Relaxed structures from a DFT study of CCHCHCHC(C)CHC adsorbed on Ru(10-11)

They can include metastable forms and reference structures, such as a clean host or a free molecule. Learned potentials proposed many of the starting structures, and made any amorphous part.

A slab (C8H4Ru56), relaxed in rev-vdW-DF2 with the first 28 atoms held:
68
Lattice="9.7555 0 0 -4.8777 9.4871 0 0 0 25" pbc="T T F"
Ru 3.493 0 6
Ru 8.371 1.355 6
Ru 3.493 2.711 6
Ru -1.385 4.066 6
Ru 3.493 5.421 6
Ru -1.385 6.777 6
Ru 3.493 8.132 6
Ru 0.866 0 6.343
Ru 5.743 1.355 6.343
Ru 0.866 2.711 6.343
Ru 5.744 4.066 6.343
Ru 0.866 5.421 6.343
Ru 5.744 6.777 6.343
Ru 0.866 8.132 6.343
Ru 7.241 0 8.058
Ru 2.363 1.355 8.058
Ru 7.241 2.711 8.058
Ru 2.363 4.066 8.058
Ru -2.515 5.421 8.058
Ru 2.363 6.777 8.058
Ru -2.515 8.132 8.058
Ru 4.614 0 8.401
Ru -0.264 1.355 8.401
Ru 4.614 2.711 8.401
Ru -0.264 4.066 8.401
Ru 4.614 5.421 8.401
Ru -0.264 6.777 8.401
Ru 4.614 8.132 8.401
Ru 1.212 0.003 10.145
Ru 6.085 1.353 10.117
Ru 1.244 2.696 10.126
Ru 6.09 4.069 10.143
Ru 1.223 5.438 10.144
Ru 6.085 6.78 10.127
Ru 1.227 8.145 10.123
Ru 8.34 2.711 10.446
Ru 8.336 0.008 10.499
Ru 3.473 1.354 10.495
Ru 3.46 4.08 10.457
Ru -1.421 5.422 10.453
Ru 3.472 6.785 10.488
Ru -1.419 8.135 10.491
Ru 4.997 0.019 12.144
Ru 5.014 8.114 12.142
Ru 0.102 1.327 12.167
Ru 5.003 2.749 12.167
Ru 0.141 4.026 12.159
Ru 4.956 5.397 12.217
Ru 0.075 6.826 12.176
Ru 2.311 8.151 12.414
Ru -2.553 9.482 12.427
Ru 7.218 1.353 12.498
Ru 2.408 2.664 12.463
Ru 7.267 4.113 12.502
Ru 2.334 5.467 12.527
Ru -2.538 6.755 12.504
C -1.247 2.705 13.373
C 3.702 4.085 13.356
C -0.977 5.459 13.36
C -0.028 4.702 14.206
C -0.272 3.266 14.261
C 1.352 5.206 14.52
C 3.388 3.791 14.754
H 0.393 2.633 14.86
H 1.342 6.234 14.924
H 4.056 3.155 15.346
C 2.236 4.285 15.292
H 1.957 4.016 16.32

A slab (C8H4Ru56), relaxed in rev-vdW-DF2 with the first 28 atoms held:
68
Lattice="9.7555 0 0 -4.8777 9.4871 0 0 0 25" pbc="T T F"
Ru 3.493 0 6
Ru 8.371 1.355 6
Ru 3.493 2.711 6
Ru -1.385 4.066 6
Ru 3.493 5.421 6
Ru -1.385 6.777 6
Ru 3.493 8.132 6
Ru 0.866 0 6.343
Ru 5.743 1.355 6.343
Ru 0.866 2.711 6.343
Ru 5.744 4.066 6.343
Ru 0.866 5.421 6.343
Ru 5.744 6.777 6.343
Ru 0.866 8.132 6.343
Ru 7.241 0 8.058
Ru 2.363 1.355 8.058
Ru 7.241 2.711 8.058
Ru 2.363 4.066 8.058
Ru -2.515 5.421 8.058
Ru 2.363 6.777 8.058
Ru -2.515 8.132 8.058
Ru 4.614 0 8.401
Ru -0.264 1.355 8.401
Ru 4.614 2.711 8.401
Ru -0.264 4.066 8.401
Ru 4.614 5.421 8.401
Ru -0.264 6.777 8.401
Ru 4.614 8.132 8.401
Ru 1.212 0.002 10.139
Ru 6.11 1.348 10.149
Ru 1.212 2.717 10.136
Ru 1.213 5.422 10.105
Ru 6.097 6.789 10.137
Ru 1.23 8.121 10.111
Ru 6.108 4.074 10.155
Ru 3.475 1.367 10.473
Ru 8.346 2.717 10.453
Ru 3.481 4.052 10.473
Ru -1.409 5.423 10.485
Ru 3.469 6.77 10.488
Ru -1.408 8.147 10.485
Ru 3.471 9.476 10.475
Ru 0.156 1.367 12.139
Ru 0.097 6.777 12.133
Ru 5.015 8.15 12.143
Ru 0.125 4.021 12.21
Ru 4.966 5.434 12.222
Ru 0.12 9.448 12.18
Ru 5.052 2.722 12.254
Ru 2.304 5.484 12.45
Ru -2.567 6.788 12.426
Ru 2.316 8.104 12.404
Ru 7.314 1.278 12.506
Ru 2.408 2.709 12.522
Ru 7.281 4.177 12.479
Ru -2.506 9.472 12.512
C 3.878 1.173 13.396
C -1.186 2.868 13.376
C 3.653 4.292 13.384
C 4.388 2.209 14.281
C 8.248 1.926 14.412
C 3.385 3.323 14.398
C 5.78 2.51 14.466
C 6.871 1.546 14.617
H 5.973 3.523 14.847
H 9.037 1.363 14.926
H 6.669 0.64 15.197
H 2.73 3.467 15.263

A slab (C8H4Ru56), relaxed in rev-vdW-DF2 with the first 28 atoms held:
68
Lattice="9.7555 0 0 -4.8777 9.4871 0 0 0 25" pbc="T T F"
Ru 3.493 0 6
Ru 8.371 1.355 6
Ru 3.493 2.711 6
Ru -1.385 4.066 6
Ru 3.493 5.421 6
Ru -1.385 6.777 6
Ru 3.493 8.132 6
Ru 0.866 0 6.343
Ru 5.743 1.355 6.343
Ru 0.866 2.711 6.343
Ru 5.744 4.066 6.343
Ru 0.866 5.421 6.343
Ru 5.744 6.777 6.343
Ru 0.866 8.132 6.343
Ru 7.241 0 8.058
Ru 2.363 1.355 8.058
Ru 7.241 2.711 8.058
Ru 2.363 4.066 8.058
Ru -2.515 5.421 8.058
Ru 2.363 6.777 8.058
Ru -2.515 8.132 8.058
Ru 4.614 0 8.401
Ru -0.264 1.355 8.401
Ru 4.614 2.711 8.401
Ru -0.264 4.066 8.401
Ru 4.614 5.421 8.401
Ru -0.264 6.777 8.401
Ru 4.614 8.132 8.401
Ru 6.095 1.363 10.133
Ru 1.234 2.708 10.138
Ru 6.088 4.065 10.128
Ru 1.247 5.419 10.112
Ru 6.093 6.78 10.139
Ru 1.235 8.151 10.13
Ru -3.658 9.481 10.128
Ru 8.357 0.037 10.494
Ru 3.467 1.333 10.501
Ru 8.346 2.727 10.468
Ru 3.475 4.059 10.468
Ru -1.405 5.417 10.456
Ru 3.477 6.796 10.47
Ru -1.413 8.136 10.462
Ru 4.992 2.72 12.13
Ru 4.963 5.414 12.124
Ru 4.97 8.137 12.14
Ru 0.109 1.387 12.203
Ru 0.127 6.804 12.195
Ru 0.108 9.464 12.221
Ru 0.118 4.062 12.262
Ru 2.359 2.732 12.428
Ru 2.362 5.434 12.422
Ru 2.362 8.132 12.428
Ru 2.343 0.045 12.472
Ru 7.212 1.329 12.479
Ru 7.258 4.056 12.474
Ru -2.531 6.774 12.494
C -1.056 5.453 13.265
C -1.165 2.677 13.415
C -1.145 8.142 13.378
C -1.586 7.407 14.541
C -1.394 5.965 14.584
C -1.118 2.718 14.842
H -0.887 1.75 15.308
H -2.082 7.907 15.383
C -1.597 5.128 15.699
C -1.385 3.741 15.778
H -1.854 5.624 16.639
H -1.419 3.363 16.805

A slab (C8H4Ru56), relaxed in rev-vdW-DF2 with the first 28 atoms held:
68
Lattice="9.7555 0 0 -4.8777 9.4871 0 0 0 25" pbc="T T F"
Ru 3.493 0 6
Ru 8.371 1.355 6
Ru 3.493 2.711 6
Ru -1.385 4.066 6
Ru 3.493 5.421 6
Ru -1.385 6.777 6
Ru 3.493 8.132 6
Ru 0.866 0 6.343
Ru 5.743 1.355 6.343
Ru 0.866 2.711 6.343
Ru 5.744 4.066 6.343
Ru 0.866 5.421 6.343
Ru 5.744 6.777 6.343
Ru 0.866 8.132 6.343
Ru 7.241 0 8.058
Ru 2.363 1.355 8.058
Ru 7.241 2.711 8.058
Ru 2.363 4.066 8.058
Ru -2.515 5.421 8.058
Ru 2.363 6.777 8.058
Ru -2.515 8.132 8.058
Ru 4.614 0 8.401
Ru -0.264 1.355 8.401
Ru 4.614 2.711 8.401
Ru -0.264 4.066 8.401
Ru 4.614 5.421 8.401
Ru -0.264 6.777 8.401
Ru 4.614 8.132 8.401
Ru 6.102 1.346 10.125
Ru 6.125 4.099 10.134
Ru 1.214 5.435 10.123
Ru 1.234 8.141 10.144
Ru -3.661 9.483 10.111
Ru 1.208 2.709 10.154
Ru 6.094 6.773 10.16
Ru 3.467 1.335 10.44
Ru 8.356 0.002 10.486
Ru 8.335 2.71 10.47
Ru 3.457 4.085 10.458
Ru -1.387 5.449 10.471
Ru 3.466 6.788 10.499
Ru -1.409 8.135 10.506
Ru 4.975 2.731 12.075
Ru 0.133 6.771 12.139
Ru 5.024 8.142 12.142
Ru 0.116 1.372 12.198
Ru 0.114 4.043 12.184
Ru 4.984 5.452 12.151
Ru 0.123 9.467 12.212
Ru 2.321 5.399 12.408
Ru -2.541 6.77 12.437
Ru 2.366 8.104 12.441
Ru 2.332 0.018 12.455
Ru 2.399 2.723 12.483
Ru 7.267 1.343 12.56
Ru 7.229 4.051 12.593
C 3.834 1.337 13.313
C -0.981 2.679 13.428
C 6.093 2.792 13.653
C 4.772 0.864 14.306
C 6.006 1.654 14.536
C -0.886 2.79 14.854
H 4.499 0.101 15.044
H -0.063 3.408 15.231
C 6.928 1.388 15.583
C 8.122 2.085 15.799
H 6.624 0.648 16.332
H 8.536 2.049 16.811

A slab (C8H4Ru56), relaxed in rev-vdW-DF2 with the first 28 atoms held:
68
Lattice="9.7555 0 0 -4.8777 9.4871 0 0 0 25" pbc="T T F"
Ru 3.493 0 6
Ru 8.371 1.355 6
Ru 3.493 2.711 6
Ru -1.385 4.066 6
Ru 3.493 5.421 6
Ru -1.385 6.777 6
Ru 3.493 8.132 6
Ru 0.866 0 6.343
Ru 5.743 1.355 6.343
Ru 0.866 2.711 6.343
Ru 5.744 4.066 6.343
Ru 0.866 5.421 6.343
Ru 5.744 6.777 6.343
Ru 0.866 8.132 6.343
Ru 7.241 0 8.058
Ru 2.363 1.355 8.058
Ru 7.241 2.711 8.058
Ru 2.363 4.066 8.058
Ru -2.515 5.421 8.058
Ru 2.363 6.777 8.058
Ru -2.515 8.132 8.058
Ru 4.614 0 8.401
Ru -0.264 1.355 8.401
Ru 4.614 2.711 8.401
Ru -0.264 4.066 8.401
Ru 4.614 5.421 8.401
Ru -0.264 6.777 8.401
Ru 4.614 8.132 8.401
Ru 1.214 0.008 10.146
Ru 1.209 2.709 10.109
Ru 1.219 5.418 10.142
Ru 6.103 6.791 10.134
Ru 1.237 8.118 10.14
Ru 6.126 1.36 10.152
Ru 6.114 4.071 10.152
Ru -1.384 2.738 10.448
Ru 3.481 1.363 10.467
Ru 3.468 4.061 10.471
Ru -1.415 5.443 10.479
Ru 3.498 6.738 10.455
Ru -1.395 8.159 10.495
Ru 3.467 9.471 10.476
Ru 0.113 1.369 12.122
Ru 0.112 4.062 12.121
Ru 0.097 6.75 12.144
Ru 4.998 8.151 12.14
Ru 5.006 0.026 12.249
Ru 5.016 2.743 12.21
Ru 5 5.409 12.223
Ru 7.261 4.067 12.431
Ru -2.556 6.786 12.423
Ru 7.27 1.38 12.502
Ru 2.366 2.715 12.484
Ru 2.35 5.497 12.454
Ru 2.327 8.12 12.478
Ru -2.528 9.471 12.477
C 3.814 1.327 13.352
C 3.676 4.169 13.351
C 1.502 9.451 13.74
C 3.249 3.346 14.446
C 3.997 2.06 14.592
C 6.478 0.083 15.141
H 2.622 3.732 15.259
H 2.444 9.03 15.592
C 4.667 1.741 15.771
C 5.693 0.818 16.027
H 4.409 2.388 16.618
H 6.007 0.759 17.073
